Relaxed point defects in Zr6Ga3Si (Amm2)

Each is one defect in a periodic cell, named by the atoms that it adds and removes. Nearby atoms may have rearranged, and its site needn't be the most stable one. Unless it was free, the lattice is the bulk crystal's, which may come from another functional.

One interstitial O atom (Ga18OSi6Zr36, net moment 0.1 μB), relaxed in r2SCAN with the lattice free:
61
Lattice="-0.0002 -0.0037 10.3119 7.4253 -5.1325 -5.1543 14.8488 5.137 -15.47" pbc="T T T"
Ga 22.244 0.014 -19.394
Zr 20.42 0.028 -17.288
Ga 18.582 -1.268 -15.467
Ga 18.522 1.257 -15.504
Zr 16.692 3.348 -15.542
Zr 16.679 -0.031 -13.644
Zr 20.417 0.117 -13.589
Zr 14.824 2.544 -12.902
Zr 18.334 2.53 -12.912
Si 14.847 -0.02 -11.589
Si 18.506 -0.039 -11.6
Zr 13 -1.804 -10.385
Zr 16.707 -1.807 -10.373
Zr 13.006 1.767 -10.38
Zr 16.681 1.755 -10.359
Ga 14.832 3.867 -10.304
Ga 11.159 -0.014 -9.079
Ga 14.845 -0.03 -9.068
Ga 18.585 0.003 -9.082
Zr 11.177 -2.618 -7.756
Zr 11.14 2.57 -7.757
Zr 14.853 2.57 -7.754
Zr 9.321 0 -6.993
Zr 12.994 -0.02 -7.007
Zr 16.718 -0.025 -7.011
Zr 12.997 3.376 -5.269
Zr 9.322 -3.39 -5.206
Ga 7.499 -1.292 -5.158
Ga 11.168 -1.287 -5.174
Ga 14.842 -1.288 -5.19
Ga 7.419 1.231 -5.198
Ga 11.164 1.253 -5.169
Ga 14.835 1.25 -5.184
Zr 5.586 -0.073 -3.338
Zr 9.293 -0.013 -3.309
Zr 13.008 -0.02 -3.312
Zr 3.732 -2.567 -2.592
Zr 7.431 -2.566 -2.592
Zr 11.152 -2.566 -2.597
Zr 7.412 2.511 -2.6
Zr 11.169 2.545 -2.594
Si 3.747 -0.044 -1.278
Si 7.432 -0.038 -1.281
Si 11.156 -0.01 -1.286
Zr 9.322 -1.799 -0.082
Zr 9.293 1.768 -0.074
Ga 7.475 -3.881 -0.028
Zr 5.583 -1.809 0.007
Zr 5.582 1.724 -0.036
Ga 7.485 -0.008 1.242
Ga 3.694 -0.015 1.252
O 5.578 -2.611 2.614
Zr 7.67 -2.603 2.557
Zr 7.437 2.566 2.561
Zr 5.592 -0.172 3.287
Zr 1.83 -0.012 3.306
Zr 5.574 -3.345 4.969
Ga 3.668 -1.293 5.147
Ga 3.751 1.223 5.103
Zr 1.897 -0.035 6.995
Si 0.053 -0.038 9.021
